Relaxed structures from a DFT study of Mo at the coincidence interface of Rh(111) with Ti-terminated TiN(111)

They can include metastable forms and reference structures, such as a clean host or a free molecule. Learned potentials proposed many of the starting structures, and made any amorphous part.

A slab (MoN39Rh96Ti52, net moment 7 μB), relaxed in r2SCAN with the first 42 atoms held:
188
Lattice="10.7495 0 0 -5.3747 9.3093 0 0 0 33.36" pbc="T T F"
N -0.822 3.368 12.535
N 2.042 4.051 12.544
N -2.903 5.515 12.544
N -0.008 6.21 12.513
N 2.861 6.926 12.535
N -2.062 8.337 12.535
N 0.837 9.066 12.544
N 9.095 0.505 12.559
N 1.25 1.18 12.559
N 4.157 1.887 12.59
N 7.029 2.67 12.59
N 4.915 4.766 12.59
N 5.756 7.637 12.559
Ti 10.742 0.004 13.714
Ti 2.906 0.68 13.732
Ti 5.868 1.401 13.734
Ti 8.7 2.19 13.732
Ti 0.792 2.842 13.739
Ti 3.639 3.526 13.734
Ti 6.594 4.394 13.734
Ti -1.244 5.057 13.727
Ti 1.609 5.716 13.727
Ti 4.495 6.453 13.732
Ti -3.324 7.202 13.739
Ti -0.388 7.858 13.727
Ti 2.509 8.586 13.739
Rh -0.04 1.537 15.825
Rh -0.008 6.21 15.833
Rh 4.056 8.519 15.825
Rh -4.039 8.576 15.825
Rh 8.003 1.464 15.874
Rh 2.625 1.646 15.874
Rh -1.332 3.81 15.857
Rh 1.386 3.95 15.861
Rh -2.662 6.133 15.861
Rh 5.472 6.212 15.874
Rh 2.733 6.264 15.857
Rh 1.253 8.548 15.861
Rh -1.425 8.557 15.857
Rh 5.28 1.582 15.988
Rh 6.731 3.795 15.988
Rh 4.089 3.945 15.988
Mo 3.918 1.998 4.592
Ti 0.013 0.01 6.492
Ti 2.932 0.776 6.518
Ti 5.708 1.458 6.499
Ti 8.668 2.152 6.497
Ti 0.865 2.856 6.476
Ti 3.727 3.514 6.526
Ti 6.589 4.275 6.486
Ti -1.246 5.015 6.493
Ti 1.65 5.728 6.496
Ti 4.536 6.432 6.497
Ti -3.314 7.167 6.499
Ti -0.431 7.911 6.482
Ti 2.456 8.615 6.493
N 7.447 0.964 7.621
N -0.414 1.68 7.609
N 8.261 3.824 7.618
N 0.408 4.536 7.612
N 3.288 5.279 7.63
N 6.192 5.964 7.615
N -1.662 6.687 7.614
N 1.228 7.408 7.61
N 4.124 8.122 7.604
N -3.745 8.816 7.627
N 4.548 0.245 7.673
N 2.476 2.389 7.697
N 5.375 3.101 7.678
Ti 9.101 0.482 8.83
Ti 1.223 1.184 8.847
Ti 7.036 2.627 8.849
Ti -0.829 3.344 8.828
Ti 2.053 4.077 8.847
Ti -2.909 5.494 8.83
Ti -0.008 6.216 8.825
Ti 2.881 6.941 8.834
Ti 5.767 7.63 8.833
Ti -2.083 8.351 8.842
Ti 0.837 9.078 8.84
Ti 4.136 1.912 8.92
Ti 4.947 4.786 8.851
N 10.739 -0.001 10.094
N 2.885 0.71 10.108
N 5.792 1.438 10.114
N 8.685 2.158 10.094
N 0.825 2.866 10.091
N 3.714 3.588 10.116
N 6.603 4.3 10.101
N -1.249 5.016 10.081
N 1.643 5.74 10.086
N 4.529 6.45 10.096
N -3.324 7.157 10.089
N -0.422 7.883 10.084
N 2.476 8.608 10.092
Ti -0.414 1.683 11.341
Ti 0.411 4.539 11.35
Ti -1.664 6.679 11.349
Ti 1.228 7.408 11.35
Ti 4.118 8.127 11.339
Ti -3.728 8.827 11.338
Ti 4.552 0.233 11.364
Ti 7.444 0.97 11.354
Ti 2.473 2.377 11.363
Ti 5.37 3.11 11.39
Ti 8.261 3.838 11.357
Ti 3.291 5.248 11.356
Ti 6.18 5.977 11.357
Rh 1.329 0.796 18.114
Rh 6.672 0.759 18.148
Rh 9.39 0.765 18.114
Rh 0.009 3.123 18.119
Rh 2.682 3.154 18.148
Rh -1.328 5.418 18.137
Rh 6.751 5.411 18.149
Rh 1.34 5.462 18.137
Rh -2.689 7.741 18.119
Rh -0.032 7.752 18.137
Rh 2.66 7.769 18.119
Rh 5.386 7.763 18.114
Rh 3.984 0.775 18.155
Rh 5.368 3.108 18.191
Rh 8.081 3.075 18.154
Rh 4.04 5.473 18.155
Rh 2.666 0 20.321
Rh 5.35 0.003 20.332
Rh 8.053 0.007 20.318
Rh 10.743 0.005 20.309
Rh -1.338 2.321 20.32
Rh 1.341 2.333 20.318
Rh 4.016 2.336 20.34
Rh 6.713 2.323 20.34
Rh 8.067 4.644 20.332
Rh 0.005 4.656 20.323
Rh 2.689 4.676 20.331
Rh 5.376 4.664 20.341
Rh -1.357 6.979 20.323
Rh 1.335 6.997 20.323
Rh 4.029 7.003 20.32
Rh 6.712 6.983 20.319
Rh -0.002 1.554 22.526
Rh 2.679 1.553 22.529
Rh 5.369 1.554 22.532
Rh 8.063 1.553 22.529
Rh -1.343 3.881 22.524
Rh 1.34 3.884 22.523
Rh 4.026 3.886 22.532
Rh 6.718 3.883 22.532
Rh -2.691 6.21 22.524
Rh -0.004 6.211 22.52
Rh 2.683 6.216 22.524
Rh 5.371 6.216 22.529
Rh -4.038 8.537 22.526
Rh -1.352 8.536 22.524
Rh 1.339 8.538 22.523
Rh 4.028 8.541 22.526
Rh 1.337 0.779 24.71
Rh 4.023 0.78 24.706
Rh 6.713 0.78 24.706
Rh 9.401 0.78 24.71
Rh -0.004 3.107 24.706
Rh 2.681 3.108 24.706
Rh 5.369 3.108 24.707
Rh 8.058 3.107 24.706
Rh -1.349 5.434 24.703
Rh 1.338 5.437 24.703
Rh 4.025 5.437 24.706
Rh 6.713 5.436 24.706
Rh -2.695 7.761 24.706
Rh -0.008 7.762 24.703
Rh 2.681 7.765 24.706
Rh 5.368 7.764 24.71
Rh -0.002 0.005 26.864
Rh 2.686 0.003 26.862
Rh 5.372 0.004 26.859
Rh 8.059 0.006 26.862
Rh -1.344 2.333 26.861
Rh 1.344 2.332 26.862
Rh 4.03 2.331 26.861
Rh 6.717 2.332 26.861
Rh -2.689 4.659 26.859
Rh 0 4.66 26.858
Rh 2.686 4.66 26.859
Rh 5.372 4.659 26.861
Rh -4.034 6.985 26.862
Rh -1.346 6.985 26.858
Rh 1.341 6.987 26.858
Rh 4.028 6.987 26.862
